Relaxed structures: Fm-3m TiN(100) on P21/c NdCuS2(110)

7 cells of TiN(100) on 1 of NdCuS2(110), with [013] along [001]; the film is strained by +5.0% and −0.1% in the plane and −0.7% along its normal. The learned potential PET-MAD placed the film on the substrate, for up to three pairs of terminations. DFT then relaxed up to 6 Å on each side of the interface, with the rest of the substrate held and the rest of the film rigid, and the same atoms of each slab alone.

The interface (20 Cu, 42 N, 20 Nd, 40 S and 42 Ti atoms), relaxed in r2SCAN+rVV10:
164
Lattice="6.8261 0 0 -0.8944 9.6349 0 0 0 50.4" pbc="T T F"
S 3.732 1.719 6.995
Nd 3.576 8.6 7.815
S 1.61 6.615 8.203
S 0.257 0.177 8.323
Cu 5.5 1.812 8.342
Nd 3.399 4.298 8.292
Cu 2.142 1.362 8.534
S 5.097 6.43 8.646
Cu 0.975 8.444 9.605
S 5.298 3.245 10.051
S 1.854 2.962 10.156
S 3.059 9.309 10.381
Nd 0.269 5.397 10.488
Cu 4.393 7.395 10.627
Nd -0.073 1.004 11.102
S -0.304 7.911 11.624
S 2.955 5.908 11.934
Nd 3.66 3.179 12.462
Cu 5.084 6.409 12.955
Nd 2.415 8.503 13.054
S 6.361 4.469 13.244
S 1.704 1.251 13.314
S 5.117 0.988 13.55
Cu 1.67 5.412 13.85
Cu 1.013 3.054 14.585
S 4.392 7.477 14.885
S 0.979 7.215 15.12
S 3.149 3.996 15.19
Nd -0.626 9.598 15.381
Cu 4.426 2.057 15.48
Nd 5.828 5.283 15.942
S 6.562 2.556 16.482
S 2.948 0.571 16.742
Nd 2.787 7.479 17.282
Cu 5.084 1.07 17.744
Nd 2.415 3.164 17.843
S 5.466 8.765 18.034
S 0.81 5.547 18.104
S 4.223 5.285 18.339
Cu 1.67 0.073 18.639
Cu 0.118 7.35 19.374
S 4.392 2.139 19.674
S 0.979 1.876 19.91
S 2.254 8.293 19.98
Nd 6.2 4.259 20.17
Cu 3.531 6.353 20.269
Nd 4.934 9.579 20.731
S 5.667 6.853 21.271
S 2.053 4.867 21.531
Nd 2.787 2.14 22.071
Cu 4.189 5.367 22.533
Nd 1.521 7.461 22.632
S 5.466 3.427 22.823
S 0.81 0.209 22.893
S 3.329 9.581 23.128
Cu 0.776 4.369 23.428
Cu 0.118 2.012 24.163
S 3.498 6.435 24.463
S 0.084 6.172 24.699
S 2.254 2.954 24.769
Nd 5.305 8.555 24.959
Cu 3.531 1.014 25.058
Nd 4.949 4.24 25.501
S 5.684 1.52 26.088
S 1.155 9.146 26.354
Nd 1.897 6.472 26.851
Cu 4.241 0.02 27.324
Nd 1.56 2.02 27.497
S 4.653 7.753 27.563
S -0.022 4.406 27.682
S 3.307 4.189 27.837
Cu -0.006 8.615 28.402
Cu -0.267 6.067 29.187
S 3.516 0.949 29.301
Nd 5.215 3.029 29.524
Cu 2.883 5.59 29.559
S 1.477 7.299 29.749
S 0.237 0.838 29.813
Nd 4.261 8.451 30.177
S 4.862 5.667 30.548
N 5.154 1.415 32.833
N 5.477 8.298 32.757
N 2.399 0.041 32.878
Ti 0.388 0.734 32.896
N 1.165 2.801 32.863
N 3.935 4.121 32.927
N -0.037 5.529 32.931
N 2.724 6.928 32.886
Ti 0.739 7.572 32.942
Ti 3.16 2.105 33.009
Ti 5.988 3.498 33.037
Ti 1.941 4.834 33.018
Ti 4.741 6.216 32.954
Ti 3.447 9.028 33.086
N 0.355 0.709 34.933
N 0.715 7.595 34.943
Ti 2.319 0.016 35.001
Ti 5.223 1.427 34.99
N 3.178 2.095 34.97
Ti 1.144 2.739 35.001
N 5.979 3.478 34.982
Ti 3.972 4.188 35.012
N 1.936 4.838 34.976
Ti -0.084 5.573 35.012
N 4.746 6.237 34.987
Ti 2.747 6.898 34.999
Ti 5.532 8.285 34.951
N 3.498 8.986 35.002
Ti 0.383 0.716 37.046
Ti 0.707 7.62 37.05
N 2.395 0.032 37.092
N 5.184 1.4 37.09
Ti 3.156 2.082 37.064
N 1.159 2.786 37.094
Ti 5.966 3.458 37.06
N 3.957 4.151 37.101
Ti 1.964 4.862 37.065
N -0.064 5.537 37.1
Ti 4.738 6.214 37.065
N 2.723 6.914 37.097
N 5.523 8.289 37.081
Ti 3.514 8.971 37.061
Ti 2.389 0.027 39.177
N 0.379 0.717 39.153
Ti 5.187 1.404 39.177
N 3.176 2.093 39.153
Ti 1.159 2.78 39.177
N 5.974 3.47 39.153
Ti 3.956 4.157 39.177
N 1.946 4.846 39.153
Ti -0.072 5.533 39.177
N 4.743 6.223 39.153
Ti 2.726 6.909 39.177
N 0.715 7.599 39.153
Ti 5.523 8.286 39.177
N 3.512 8.975 39.153
Ti 0.376 0.716 41.244
Ti 3.174 2.092 41.244
Ti 5.971 3.468 41.244
Ti 1.943 4.845 41.244
Ti 4.74 6.221 41.244
Ti 0.712 7.598 41.244
Ti 3.51 8.974 41.244
N 2.392 0.028 41.264
N 5.189 1.404 41.264
N 1.161 2.781 41.264
N 3.959 4.157 41.264
N -0.07 5.534 41.264
N 2.728 6.91 41.264
N 5.526 8.286 41.264
Ti 2.391 0.026 43.222
Ti 5.189 1.402 43.222
Ti 1.161 2.779 43.222
Ti 3.958 4.155 43.222
Ti -0.07 5.532 43.222
Ti 2.728 6.908 43.222
Ti 5.525 8.284 43.222
N 0.38 0.719 43.381
N 3.178 2.095 43.381
N 5.976 3.471 43.381
N 1.947 4.848 43.381
N 4.745 6.224 43.381
N 0.717 7.6 43.381
N 3.514 8.977 43.381

The strained slab of Fm-3m TiN(100) alone (42 N and 42 Ti atoms), relaxed in r2SCAN+rVV10:
84
Lattice="6.8261 0 0 -0.8944 9.6349 0 0 0 24" pbc="T T F"
N 2.423 0.008 6.739
N 5.221 1.384 6.739
N 1.193 2.761 6.739
N 3.99 4.136 6.739
N -0.038 5.513 6.739
N 2.76 6.89 6.739
N 5.557 8.266 6.739
Ti 0.409 0.696 6.893
Ti 3.207 2.072 6.893
Ti 6.003 3.448 6.893
Ti 1.975 4.823 6.893
Ti 4.773 6.201 6.893
Ti 0.745 7.577 6.893
Ti 3.542 8.954 6.893
Ti 2.423 0.008 8.883
N 0.409 0.695 8.852
Ti 5.222 1.385 8.883
N 3.207 2.073 8.851
Ti 1.191 2.759 8.883
N 6.004 3.449 8.852
Ti 3.992 4.14 8.883
N 1.976 4.825 8.851
Ti -0.04 5.511 8.883
N 4.774 6.202 8.852
Ti 2.761 6.891 8.883
N 0.745 7.577 8.851
Ti 5.556 8.265 8.883
N 3.543 8.956 8.852
Ti 0.41 0.698 10.938
Ti 3.206 2.071 10.938
Ti 6.004 3.449 10.938
Ti 1.976 4.826 10.938
Ti 4.773 6.201 10.938
Ti 0.746 7.58 10.938
Ti 3.543 8.953 10.938
N 2.424 0.009 10.979
N 5.221 1.384 10.979
N 1.193 2.761 10.979
N 3.991 4.137 10.979
N -0.037 5.515 10.979
N 2.759 6.89 10.979
N 5.558 8.267 10.979
N 0.411 0.698 13.035
N 3.209 2.074 13.035
N 6.007 3.45 13.035
N 1.978 4.827 13.035
N 4.776 6.203 13.035
N 0.747 7.58 13.035
N 3.545 8.956 13.035
Ti 2.422 0.008 13.059
Ti 5.22 1.384 13.059
Ti 1.191 2.761 13.059
Ti 3.989 4.137 13.059
Ti -0.039 5.513 13.059
Ti 2.758 6.89 13.059
Ti 5.556 8.266 13.059
N 2.424 0.008 15.146
Ti 0.408 0.696 15.127
N 5.222 1.385 15.146
Ti 3.206 2.072 15.127
N 1.194 2.761 15.146
Ti 6.004 3.449 15.127
N 3.991 4.138 15.146
Ti 1.975 4.825 15.127
N -0.037 5.514 15.146
Ti 4.773 6.202 15.127
N 2.761 6.89 15.146
Ti 0.745 7.578 15.127
N 5.558 8.267 15.146
Ti 3.542 8.955 15.127
Ti 2.424 0.006 17.104
Ti 5.222 1.383 17.104
Ti 1.193 2.759 17.104
Ti 3.991 4.136 17.104
Ti -0.037 5.512 17.104
Ti 2.76 6.888 17.104
Ti 5.558 8.265 17.104
N 0.413 0.699 17.263
N 3.211 2.075 17.263
N 6.008 3.452 17.263
N 1.98 4.828 17.263
N 4.778 6.205 17.263
N 0.749 7.581 17.263
N 3.547 8.957 17.263
